Relaxed point defects in Cu2BeSnSe4 (I-4)

Each is one defect in a periodic cell, named by the atoms that it adds and removes. Nearby atoms may have rearranged, and its site needn't be the most stable one. Unless it was free, the lattice is the bulk crystal's, which may come from another functional.

One interstitial H atom (Be6Cu12HSe24Sn6, charge +1), relaxed in r2SCAN+rVV10:
49
Lattice="2.7846 -8.3538 -5.4828 2.7846 8.3538 -5.4828 8.3538 -2.7846 5.4828" pbc="T T T"
Cu 5.564 -2.799 -8.221
Be 8.328 0.012 -8.212
Se 7.092 -4.207 -7
Se 4.034 -1.419 -6.993
Se 9.524 -1.394 -6.95
Se 7.095 1.394 -6.983
Se 4.046 4.098 -6.988
Sn 5.578 -5.606 -5.474
Cu 2.811 -2.813 -5.498
Cu 8.308 -2.841 -5.481
Sn 5.571 -0.025 -5.488
Cu 2.792 2.735 -5.48
Sn 5.552 5.553 -5.508
Cu 2.821 -8.319 -5.438
Se 6.973 -7.139 -3.971
Se 4.182 -4.061 -3.989
Se 9.723 -4.027 -3.968
Se 6.96 -1.565 -3.978
Se 12.524 -1.547 -3.98
Se 4.176 1.502 -3.974
Se 9.736 1.481 -3.972
Se 6.952 3.987 -4.01
Se 4.172 7.078 -3.97
Cu 2.801 -5.594 -2.776
Cu 8.356 -5.586 -2.753
Be 5.573 -2.818 -2.744
Be 11.153 -2.803 -2.726
Cu 8.346 -0.053 -2.729
Cu 2.788 -0.029 -2.744
Be 5.551 2.758 -2.725
H 9.053 4.72 -2.23
Se 9.903 -6.973 -1.514
Se 6.81 -4.222 -1.516
Se 4.319 -1.426 -1.523
Se 9.896 -1.423 -1.5
Se 6.786 1.324 -1.524
Se 1.261 1.354 -1.505
Se 10.068 3.973 -1.332
Sn 8.362 -8.371 -0.022
Cu 5.606 -5.607 -0.004
Sn 8.371 -2.855 -0.025
Cu 5.544 -0.066 0.003
Sn 8.234 2.662 0.091
Se 9.776 -4.363 1.5
Se 7.022 -1.257 1.481
Se 9.773 1.212 1.513
Cu 5.241 -2.461 2.366
Be 8.432 -5.692 2.672
Be 8.387 -0.016 2.783

One interstitial H atom (Be6Cu12HSe24Sn6, charge -1), loosely relaxed in r2SCAN+rVV10:
49
Lattice="2.7846 -8.3538 -5.4828 2.7846 8.3538 -5.4828 8.3538 -2.7846 5.4828" pbc="T T T"
Se 6.982 -1.208 -9.443
Cu 5.618 -2.851 -8.38
Cu 5.635 2.756 -8.173
Se 7.079 -4.13 -7.005
Se 9.587 -1.386 -7.01
Se 4.073 4.184 -6.987
Se 7.171 1.415 -6.909
Sn 5.42 -0.123 -5.598
Cu 2.796 -8.323 -5.453
Sn 5.574 -5.538 -5.489
Cu 8.221 -2.664 -5.532
Cu 2.89 2.72 -5.517
Sn 11.094 -0.053 -5.428
Se 9.61 -3.972 -4.123
Se 6.984 -7.088 -4.007
Se 6.977 4.058 -3.954
Se 4.207 -4.019 -3.944
Se 12.537 -1.551 -3.918
Se 6.983 -1.456 -3.909
Se 4.247 1.583 -3.939
Se 9.771 1.562 -3.932
Cu 8.358 -5.541 -2.76
Be 11.047 -2.845 -2.823
Cu 2.827 0.065 -2.754
Be 5.581 -8.265 -2.698
H 11.159 -5.471 -2.675
Be 5.644 -2.749 -2.73
Cu 8.41 0.018 -2.698
Be 5.572 2.817 -2.713
Se 12.055 -4.57 -1.839
Se 9.818 -7.028 -1.47
Se 6.837 -4.18 -1.474
Se 4.338 -1.374 -1.512
Se 9.958 -1.416 -1.51
Se 1.246 1.4 -1.494
Se 6.827 1.4 -1.51
Se 9.913 4.199 -1.485
Sn 2.807 -2.757 0.013
Sn 8.386 -2.77 -0.011
Cu 5.592 0.001 -0.011
Sn 8.339 2.795 -0.005
Cu 11.075 -5.643 0.104
Cu 5.602 -5.542 0.056
Se 9.757 1.15 1.389
Se 9.771 -4.285 1.538
Se 6.967 -1.252 1.501
Cu 5.578 -2.771 2.745
Be 8.36 -0.002 2.743
Be 8.391 -5.547 2.776

One interstitial H atom (Be6Cu12HSe24Sn6, atomic moments summing to 0.8 μB), relaxed in r2SCAN+rVV10:
49
Lattice="2.7846 -8.3538 -5.4828 2.7846 8.3538 -5.4828 8.3538 -2.7846 5.4828" pbc="T T T"
Cu 5.579 -2.821 -8.228
Be 8.33 -0.022 -8.212
Se 7.135 -4.213 -7.013
Se 4.037 -1.417 -7.01
Se 9.624 -1.407 -7.021
Se 7.113 1.396 -6.988
Se 4.081 4.199 -7.006
Sn 5.555 -5.555 -5.493
Cu 2.796 -2.781 -5.482
Cu 8.38 -2.799 -5.544
Sn 5.573 -0.017 -5.511
Cu 2.831 2.813 -5.532
Se 6.899 -7.093 -3.96
Se 4.189 -4.011 -3.958
Se 9.751 -3.987 -3.994
Se 6.97 -1.581 -4.039
Se 12.554 -1.536 -3.989
Se 4.14 1.504 -4.031
Se 9.795 1.539 -4.021
Se 6.964 4.026 -4.04
Se 4.163 7.084 -3.975
Cu 8.436 -0.078 -2.895
Cu 2.799 -5.572 -2.764
Cu 8.419 -5.599 -2.807
Be 11.165 -2.782 -2.751
Be 5.544 2.77 -2.85
Be 5.604 -2.763 -2.711
Cu 2.848 -0.035 -2.685
Be 11.133 2.797 -2.708
Cu 8.36 5.471 -2.711
Se 6.868 1.351 -1.794
Se 9.948 -6.979 -1.523
Se 6.865 -4.193 -1.527
Se 9.924 -1.378 -1.526
Se 1.255 1.32 -1.464
Se 4.468 -1.303 -1.408
Se 9.819 4.063 -1.429
Sn 8.39 -8.367 -0.036
Cu 5.615 -5.563 -0.035
Sn 8.408 -2.809 -0.016
Sn 2.825 -2.732 -0.023
Cu 11.086 5.496 -0.012
Cu 5.862 0.246 0.12
Sn 8.194 2.591 0.074
H 6.791 1.374 0.892
Se 9.78 -4.319 1.538
Se 9.803 1.184 1.523
Se 6.99 -1.344 1.553
Be 8.414 -0.064 2.756
